Relaxed surfaces of Mg3RuGa2 (Immm)

Miller indices refer to the conventional cell with roughly a = 3.3 Å, b = 4.4 Å, c = 15.0 Å. A slab's termination, or an adsorbate's site, needn't be the most stable one. Unless it was free, the lattice is the bulk crystal's, which may come from another functional.

A (001) slab (2 Ga, 3 Mg and 1 Ru atoms), relaxed in RPBE:
6
Lattice="3.277 0 0 0 4.4964 0 0 0 20.1042" pbc="T T F"
Mg 1.639 0 7.269
Ga 0 2.248 8.057
Mg 0 0 10.052
Ru 1.639 2.248 10.052
Ga 0 2.248 12.047
Mg 1.639 0 12.835

A (001) slab with Cl added as an adsorbate (1 Cl, 4 Ga, 6 Mg and 2 Ru atoms), relaxed in RPBE with the first 8 atoms held:
13
Lattice="3.277 4.4964 0 -3.277 4.4964 0 0 0 20.1042" pbc="T T F"
Mg -1.639 4.496 6.019
Mg 1.639 4.496 6.019
Ga 0 2.248 6.807
Ga 0 6.745 6.807
Mg 0 0 8.802
Ru -1.639 2.248 8.802
Ru 1.639 2.248 8.802
Mg 0 4.496 8.802
Ga 0 2.359 10.769
Ga 0 6.644 10.772
Mg -1.616 4.499 11.868
Mg 1.616 4.499 11.868
Cl 0 0.022 13.688

A (001) slab with Cl added as an adsorbate (1 Cl, 4 Ga, 6 Mg and 2 Ru atoms), relaxed in RPBE with the first 8 atoms held:
13
Lattice="3.277 4.4964 0 -3.277 4.4964 0 0 0 20.1042" pbc="T T F"
Mg -1.639 4.496 6.019
Mg 1.639 4.496 6.019
Ga 0 2.248 6.807
Ga 0 6.745 6.807
Mg 0 0 8.802
Ru -1.639 2.248 8.802
Ru 1.639 2.248 8.802
Mg 0 4.496 8.802
Ga 0 2.248 10.778
Ga 0 6.745 10.778
Mg 1.639 4.496 11.856
Mg -1.639 4.496 11.971
Cl -1.639 4.496 14.219
